Relaxed structures from a DFT study of a free-standing 0.64 nm thick (0001) film of Ru (P63/mmc); 3 atomic layers, with 7.9 N atoms/nm² adsorbed in an ordered layer on the top face

They can include metastable forms, forms that only their symmetry keeps from distorting, and reference structures, such as a clean host or a free molecule. Many lattices were held, and may come from another functional.

A film (1 N and 6 Ru atoms), relaxed in PBEsol:
7
Lattice="4.063 2.3458 0 -1.3543 2.3458 0 0 0 19.3" pbc="T T F"
Ru 1.357 0.788 7.562
Ru 2.736 3.147 7.587
Ru -0.007 1.564 9.632
Ru 2.749 1.591 9.629
Ru 1.343 0.779 11.715
Ru 2.745 3.153 11.781
N 2.654 1.536 12.847

A film (1 N and 6 Ru atoms), relaxed in r2SCAN:
7
Lattice="4.063 2.3458 0 -1.3543 2.3458 0 0 0 19.3" pbc="T T F"
Ru 1.368 0.794 7.531
Ru 2.739 3.15 7.568
Ru -0.005 1.565 9.629
Ru 2.753 1.593 9.627
Ru 1.335 0.775 11.729
Ru 2.745 3.153 11.799
N 2.642 1.53 12.87

A film (1 N and 6 Ru atoms), relaxed in PBEsol:
7
Lattice="4.063 2.3458 0 -1.3543 2.3458 0 0 0 19.3" pbc="T T F"
Ru 2.865 3.222 7.533
Ru 1.455 0.844 7.597
Ru 0.055 1.6 9.557
Ru 2.833 1.64 9.619
Ru 1.231 0.715 11.703
Ru 2.444 2.979 11.907
N 4.048 2.341 12.839

A film (1 N and 6 Ru atoms), relaxed in r2SCAN:
7
Lattice="4.063 2.3458 0 -1.3543 2.3458 0 0 0 19.3" pbc="T T F"
Ru 2.902 3.243 7.507
Ru 1.504 0.872 7.563
Ru 0.094 1.622 9.529
Ru 2.871 1.662 9.621
Ru 1.166 0.677 11.703
Ru 2.386 2.946 11.953
N 4.008 2.318 12.879
